Relaxed crystal structures

Fe2Be3B (P63/mmc), relaxed in r2SCAN:
{"group": "P6_3/mmc", "cell": {"a": 4.117, "c": 6.632}, "sites": [["Fe", "4f", "1/3", "2/3", 0.0613], ["Be", "6h", 0.8345, 0.669, 0.25], ["B", "2a", 0, 0, 0]]}

Mn2RhTe6 (P-31m), relaxed in r2SCAN:
{"group": "P-31m", "cell": {"a": 6.871, "c": 5.865}, "sites": [["Mn", "2c", "1/3", "2/3", 0], ["Rh", "1a", 0, 0, 0], ["Te", "6k", 0.3284, 0, 0.2425]]}

Mn2RhTe6 (P21/c), relaxed in r2SCAN:
{"group": "P2_1/c", "cell": {"a": 9.527, "b": 6.775, "c": 15.182, "beta": 108.53}, "sites": [["Rh", "2a", 0, 0, 0], ["Rh", "2b", 0.5, 0, 0], ["Mn", "4e", 0.6672, 0.0031, 0.3337], ["Mn", "4e", 0.1665, 0.0027, 0.3337], ["Te", "4e", 0.1274, 0.3813, 0.2531], ["Te", "4e", 0.79, 0.3902, 0.579], ["Te", "4e", 0.4627, 0.3644, 0.924], ["Te", "4e", 0.5403, 0.6191, 0.341], ["Te", "4e", 0.2041, 0.6121, 0.6601], ["Te", "4e", 0.8872, 0.6356, -0.0013]]}
